Relaxed structures: I4/mmm In(001) on I41/amd MoB(001)

8 cells of In(001) on 9 of MoB(001), with [1-10] along [010]; the film is strained by −0.1% and −0.1% in the plane and +0.5% along its normal. The learned potential PET-MAD placed the film on the substrate, for up to three pairs of terminations. DFT then relaxed up to 6 Å on each side of the interface, with the rest of the substrate held and the rest of the film rigid, and the same atoms of each slab alone.

The strained slab of I4/mmm In(001) alone (In40), relaxed in r2SCAN+rVV10:
40
Lattice="9.3451 0 0 0 9.3451 0 0 0 23.04" pbc="T T F"
In 3.879 1.562 6.746
In 8.552 1.562 6.746
In 1.543 3.898 6.746
In 6.215 3.898 6.746
In 3.879 6.234 6.746
In 8.552 6.234 6.746
In 1.543 8.57 6.746
In 6.215 8.57 6.746
In 1.543 1.56 9.143
In 6.215 1.56 9.143
In 3.879 3.897 9.143
In 8.552 3.897 9.143
In 1.543 6.233 9.143
In 6.215 6.233 9.143
In 3.879 8.569 9.143
In 8.552 8.569 9.143
In 3.881 1.56 11.52
In 8.553 1.56 11.52
In 1.544 3.896 11.52
In 6.217 3.896 11.52
In 3.881 6.232 11.52
In 8.553 6.232 11.52
In 1.544 8.569 11.52
In 6.217 8.569 11.52
In 1.544 1.554 13.865
In 6.216 1.554 13.865
In 3.88 3.89 13.865
In 8.553 3.89 13.865
In 1.544 6.226 13.865
In 6.216 6.226 13.865
In 3.88 8.563 13.865
In 8.553 8.563 13.865
In 3.88 1.558 16.229
In 8.553 1.558 16.229
In 1.544 3.894 16.229
In 6.217 3.894 16.229
In 3.88 6.23 16.229
In 8.553 6.23 16.229
In 1.544 8.567 16.229
In 6.217 8.567 16.229
